Relaxed surfaces of Al7Ga5O16 (R3m)

Miller indices refer to the conventional cell with roughly a = 5.7 Å, c = 32.8 Å. A slab's termination, or an adsorbate's site, needn't be the most stable one. Unless it was free, the lattice is the bulk crystal's, which may come from another functional.

A (0001) slab (7 Al, 5 Ga and 16 O atoms), relaxed in r2SCAN with the first 11 atoms held:
28
Lattice="5.6517 0 0 -2.8258 4.8945 0 0 0 23.1569" pbc="T T F"
O 0 0 10.69
O -1.298 2.514 10.833
O 1.298 2.514 10.833
O 0 4.762 10.833
Ga 2.826 1.631 11.457
Al 0 3.263 12.029
Ga 0 0 12.619
O 0 1.771 13.141
O -1.292 4.009 13.141
O 1.292 4.009 13.141
O 2.826 1.631 13.318
Ga 0 0 6.961
Ga 2.826 1.631 7.644
O 1.343 0.775 8.655
O 4.309 0.775 8.655
O 2.826 3.344 8.655
O 0 3.263 8.782
Al 0 1.639 9.577
Al -1.407 4.075 9.577
Al 1.407 4.075 9.577
Al -1.412 2.448 14.451
Al 1.412 2.448 14.451
Al 0 4.893 14.451
O 0 3.263 15.222
O 1.451 0.838 15.293
O 4.2 0.838 15.293
O 2.826 3.218 15.293
Ga 0 0 16.023

A (11-20) slab (28 Al, 20 Ga and 64 O atoms), relaxed in r2SCAN:
112
Lattice="9.789 0 0 3.263 10.9455 0 0 0 25.4847" pbc="T T F"
Ga 10.522 3.785 6.451
O 5.277 7.568 6.814
O 2.456 2.672 7.012
O 5.002 0.539 7.318
O 12.381 9.657 7.343
Al 4.064 8.599 7.398
Al 4.037 2.044 7.483
Ga 6.35 7.007 8.18
O 9.996 3.233 8.316
O 7.665 8.343 8.26
O 4.907 9.965 8.286
Ga 6.833 10.221 8.421
Ga 6.487 0.537 8.509
O 8.254 1.134 8.514
O 4.929 3.203 8.489
Al 12.928 10.925 8.557
Al 1.756 2.451 8.705
O 3.217 7.72 8.715
Al 11.449 8.691 8.723
O 9.939 9.663 8.682
O 3.213 1.227 8.878
Ga 6.184 4.562 8.952
O 0.752 1.163 9.664
Al 8.934 2.578 9.655
Al 8.876 8.541 9.698
O 7.33 3.415 9.849
O 10.5 7.581 9.796
O 2.582 3.388 9.957
O 5.626 7.699 9.96
O 12.388 9.814 9.955
O 5.698 1.196 10.133
Al 4.11 2.403 10.085
Al 4.015 8.536 10.11
O 7.458 9.896 10.15
Ga 5.076 6.065 11.131
Ga 1.675 0.617 11.244
O 9.791 3.313 11.154
O 8.158 7.739 11.193
O 8.157 1.391 11.271
Al 6.597 2.503 11.315
Ga 11.343 6.669 11.259
Al 6.566 8.624 11.302
O 4.913 9.653 11.325
Al 4.96 0.049 11.419
O 4.951 3.229 11.433
Ga 1.642 4.218 11.36
O 3.343 7.514 11.447
Ga 11.401 10.496 11.413
O 3.432 1.179 11.473
O 9.702 9.815 11.451
Al 9.023 2.506 12.597
O 5.685 7.54 12.636
Al 8.996 8.502 12.616
O 7.43 9.744 12.642
O 0.746 1.165 12.737
O 5.641 1.165 12.748
O 7.402 3.377 12.678
O 2.508 3.377 12.807
O 10.579 7.54 12.848
O 12.324 9.744 12.843
Al 4.128 2.506 12.888
Al 4.101 8.502 12.868
O 8.326 1.179 14.012
O 8.237 7.514 14.038
O 4.807 9.815 14.033
Al 0.065 0.049 14.065
O 9.846 3.229 14.052
Ga 6.536 4.218 14.125
Ga 6.507 10.496 14.072
Ga 6.57 0.617 14.241
O 3.263 1.391 14.213
Al 1.703 2.503 14.17
Ga 6.449 6.669 14.226
Al 11.46 8.624 14.182
O 9.808 9.653 14.16
O 4.896 3.313 14.33
O 3.264 7.739 14.291
Ga 9.971 6.065 14.353
O 12.353 9.896 15.335
O 0.803 1.196 15.351
Al 9.005 2.403 15.399
Al 8.91 8.536 15.375
O 7.477 3.388 15.528
O 10.521 7.699 15.525
O 7.494 9.814 15.53
O 2.435 3.415 15.636
O 5.605 7.581 15.689
O 5.646 1.163 15.821
Al 4.039 2.578 15.829
Al 3.981 8.541 15.787
Ga 11.079 4.562 16.533
O 8.107 1.227 16.607
Al 6.65 2.451 16.78
O 8.112 7.72 16.77
Al 6.555 8.691 16.761
O 5.044 9.663 16.803
Al 8.034 10.925 16.928
Ga 1.592 0.537 16.975
O 3.359 1.134 16.971
O 9.824 3.203 16.996
Ga 11.727 10.221 17.064
O 5.101 3.233 17.168
O 2.77 8.343 17.225
O 9.801 9.965 17.199
Ga 11.244 7.007 17.305
Al 8.932 2.044 18.002
Al 8.958 8.599 18.087
O 7.486 9.657 18.142
O 9.896 0.539 18.166
O 7.351 2.672 18.473
O 10.171 7.568 18.671
Ga 5.627 3.785 19.034

A (0001) slab (14 Al, 10 Ga and 32 O atoms), relaxed in r2SCAN with the first 28 atoms held:
56
Lattice="5.6517 0 0 0 9.789 0 0 0 24.8855" pbc="T T F"
O 0 0 10.69
O 2.826 4.894 10.69
O 1.298 2.514 10.833
O 4.354 2.514 10.833
O 0 4.762 10.833
O 1.528 7.408 10.833
O 4.124 7.408 10.833
O 2.826 9.656 10.833
Ga 2.826 1.631 11.457
Ga 0 6.526 11.457
Al 0 3.263 12.029
Al 2.826 8.157 12.029
Ga 0 0 12.619
Ga 2.826 4.894 12.619
O 0 1.771 13.141
O 1.292 4.009 13.141
O 4.359 4.009 13.141
O 2.826 6.665 13.141
O 1.534 8.904 13.141
O 4.118 8.904 13.141
O 2.826 1.631 13.318
O 0 6.526 13.318
Al 2.826 0.015 14.472
Al 1.425 2.44 14.472
Al 4.226 2.44 14.472
Al 0 4.909 14.472
Al 1.4 7.334 14.472
Al 4.251 7.334 14.472
Ga 0 0.57 6.874
Ga 2.826 1.716 7.555
Ga 0 6.513 8.329
O 0 8.26 8.633
O 1.324 0.797 8.652
O 4.328 0.797 8.652
O 2.826 3.257 8.718
O 1.496 5.658 8.662
O 4.155 5.658 8.662
O 0 3.259 8.771
O 2.826 8.153 8.789
Al 1.443 4.017 9.545
Al 4.209 4.017 9.545
Al 0 1.645 9.61
Al 2.826 6.524 9.6
Al 1.439 9.027 9.569
Al 4.213 9.027 9.569
O 2.826 8.156 15.219
O 1.434 0.84 15.292
O 4.218 0.84 15.292
O 2.826 3.238 15.269
O 0 3.284 15.306
O 1.382 5.706 15.317
O 4.27 5.706 15.317
O 0 8.116 15.298
Ga 0 9.777 16.131
Ga 2.826 4.851 16.251
Ga 0 4.292 17.323

A (0001) slab (14 Al, 10 Ga and 32 O atoms), relaxed in r2SCAN with the first 28 atoms held:
56
Lattice="5.6517 0 0 0 9.789 0 0 0 24.8855" pbc="T T F"
O 0 0 10.69
O 2.826 4.894 10.69
O 1.298 2.514 10.833
O 4.354 2.514 10.833
O 0 4.762 10.833
O 1.528 7.408 10.833
O 4.124 7.408 10.833
O 2.826 9.656 10.833
Ga 2.826 1.631 11.457
Ga 0 6.526 11.457
Al 0 3.263 12.029
Al 2.826 8.157 12.029
Ga 0 0 12.619
Ga 2.826 4.894 12.619
O 0 1.771 13.141
O 1.292 4.009 13.141
O 4.359 4.009 13.141
O 2.826 6.665 13.141
O 1.534 8.904 13.141
O 4.118 8.904 13.141
O 2.826 1.631 13.318
O 0 6.526 13.318
Al 2.826 0.015 14.472
Al 1.425 2.44 14.472
Al 4.226 2.44 14.472
Al 0 4.909 14.472
Al 1.4 7.334 14.472
Al 4.251 7.334 14.472
Ga 0 0.529 6.883
Ga 2.826 1.721 7.56
Ga 0 6.513 8.327
O 1.323 0.794 8.65
O 4.329 0.794 8.65
O 0 8.26 8.634
O 2.826 3.259 8.721
O 1.497 5.659 8.662
O 4.155 5.659 8.662
O 0 3.26 8.772
O 2.826 8.153 8.789
Al 1.442 4.02 9.548
Al 4.21 4.02 9.548
Al 0 1.646 9.608
Al 2.826 6.524 9.6
Al 1.439 9.025 9.572
Al 4.212 9.025 9.572
O 2.826 8.162 15.22
O 1.437 0.838 15.298
O 4.215 0.838 15.298
O 2.826 3.233 15.267
O 0 3.277 15.295
O 1.381 5.71 15.311
O 4.271 5.71 15.311
O 0 8.118 15.303
Ga 0 9.779 16.091
Ga 2.826 4.847 16.29
Ga 0 4.38 17.343

A (01-15) slab (21 Al, 15 Ga and 48 O atoms), relaxed in r2SCAN with the first 30 atoms held:
84
Lattice="5.6517 0 0 2.8258 13.651 0 0 0 25.4127" pbc="T T F"
Ga 2.826 0.461 10.594
Ga 2.826 6.325 10.894
Ga 2.826 12.521 11.443
Al 5.652 1.963 11.7
O 1.298 3.47 11.736
O 4.354 3.47 11.736
O 1.36 0.699 11.826
O 4.291 0.699 11.826
Al 5.652 4.877 11.85
O 4.258 8.97 11.834
O 7.045 8.97 11.834
O 1.292 6.214 11.916
O 4.359 6.214 11.916
Al 5.652 7.819 11.99
Ga 2.826 3.443 12.816
Ga 2.826 9.186 13.026
Al 1.422 0.491 13.675
Al 4.229 0.491 13.675
O 5.652 1.853 13.666
O 5.652 4.876 13.711
O 5.652 7.414 13.741
O 2.826 12.942 13.715
O 2.826 7.487 13.823
O 5.652 13 13.834
O 2.826 1.889 13.858
O 2.826 4.935 13.928
Al 1.425 6.344 13.97
Al 4.226 6.344 13.97
Ga 2.826 11.187 14.518
Ga 5.652 3.4 14.819
Ga 2.826 2.087 7.701
O 4.327 11.754 7.704
O 6.976 11.754 7.704
O 1.609 6.375 7.809
O 4.043 6.375 7.809
O 1.585 3.587 7.902
O 4.067 3.587 7.902
O 4.063 9.189 7.851
O 7.24 9.189 7.851
Ga 5.652 10.329 7.881
Al 2.826 4.953 7.961
Al 2.826 7.779 7.967
Al 2.826 10.766 8.081
Ga 5.652 13.06 8.268
Ga 5.652 6.345 8.733
Al 1.375 3.428 9.713
Al 4.276 3.428 9.713
O 2.826 2.238 9.819
O 2.826 4.798 9.835
O 2.826 7.842 9.815
O 2.826 10.35 9.826
O 5.652 10.28 9.765
O 5.652 2.256 9.918
O 5.652 4.81 9.902
O 5.652 7.791 9.985
Al 4.231 9.216 10.048
Al 7.072 9.216 10.048
Ga 5.652 9.765 15.374
O 1.514 0.554 15.675
O 4.138 0.554 15.675
O 4.347 11.291 15.668
O 6.956 11.291 15.668
Al 5.652 12.73 15.677
Al 2.826 1.896 15.816
O 1.54 3.334 15.815
O 4.112 3.334 15.815
O 1.429 6.04 15.781
O 4.222 6.04 15.781
Al 2.826 4.902 15.927
Ga 5.652 0.543 16.856
Ga 5.652 6.1 16.949
O 5.652 12.454 17.492
Ga 5.652 8.44 17.623
Al 4.177 11.324 17.601
Al 7.126 11.324 17.601
O 2.826 2.111 17.661
Al 1.422 3.315 17.694
Al 4.23 3.315 17.694
O 2.826 4.538 17.732
O 2.826 12.618 17.714
O 5.652 2.117 17.818
O 5.652 4.512 17.917
O 2.826 10.205 17.882
O 5.652 10.156 18.099

A (01-12) slab (21 Al, 15 Ga and 48 O atoms), relaxed in r2SCAN with the first 28 atoms held:
84
Lattice="5.6517 0 0 0 11.4216 0 0 0 27.1987" pbc="T T F"
O 2.826 7.808 11.661
O 0 7.907 11.829
Al 1.404 6.532 12.137
Al 4.248 6.532 12.137
O 1.394 1.042 12.186
O 4.258 1.042 12.186
Ga 2.826 9.657 12.212
O 2.826 5.419 12.587
Al 0 0.015 12.727
O 0 5.514 12.679
Ga 2.826 1.654 13.231
O 1.292 9.904 13.209
O 4.359 9.904 13.209
Al 0 8.625 13.607
Ga 2.826 4.047 13.944
O 1.298 7.265 13.983
O 4.354 7.265 13.983
O 0 0.236 14.511
Al 0 5.837 14.467
O 2.826 0.333 14.563
O 1.36 4.693 15.02
O 4.291 4.693 15.02
Ga 2.826 7.611 15.007
Al 1.425 10.731 15.093
Al 4.226 10.731 15.093
Ga 0 2.845 15.288
O 0 9.264 15.354
O 2.826 9.394 15.538
O 0.036 9.414 7.14
O 2.855 9.312 7.234
O 0.882 1.646 7.271
O 3.762 2.554 7.459
Al 1.433 8.197 7.599
Al 4.28 8.193 7.59
Ga 0.076 11.287 7.605
O 0.029 7.009 7.768
O 2.856 7.004 7.951
Al 2.58 1.462 8.073
Ga 5.349 2.897 8.274
O 4.095 11.418 8.513
O 1.561 11.262 8.713
Al 2.888 10.066 8.931
Ga 0.009 5.497 9.002
O 1.575 8.678 9.421
O 4.152 8.706 9.401
Al 2.838 7.232 9.752
O 2.716 1.719 9.864
O 5.567 1.792 9.86
O 1.467 6.066 10.286
O 4.207 6.088 10.291
Al 1.321 0.744 10.406
Al 4.176 0.762 10.384
Ga 2.843 4.307 10.406
Ga 0.034 9.06 10.355
O 2.897 10.697 10.711
O 0.004 10.825 10.893
O 0 6.388 16.392
O 2.826 6.494 16.559
Al 1.421 5.099 16.801
Al 4.23 5.099 16.801
Ga 0 8.233 16.831
O 1.4 11.049 16.91
O 4.252 11.049 16.91
O 0 4.028 17.343
O 2.826 4.07 17.294
Al 2.826 10.1 17.41
O 1.514 8.468 17.871
O 4.137 8.468 17.871
Ga 0 0.271 18
Al 2.826 7.184 18.36
O 1.569 5.804 18.749
O 4.083 5.804 18.749
Ga 0 2.655 18.772
Al 2.826 4.205 19.049
O 2.826 10.308 19.226
O 0 10.313 19.427
Ga 0 6.335 19.528
Al 1.417 9.172 19.607
Al 4.235 9.172 19.607
O 1.522 3.231 19.759
O 4.129 3.231 19.759
O 2.826 8.013 20.022
O 0 8.009 20.193
Ga 2.826 1.953 20.752
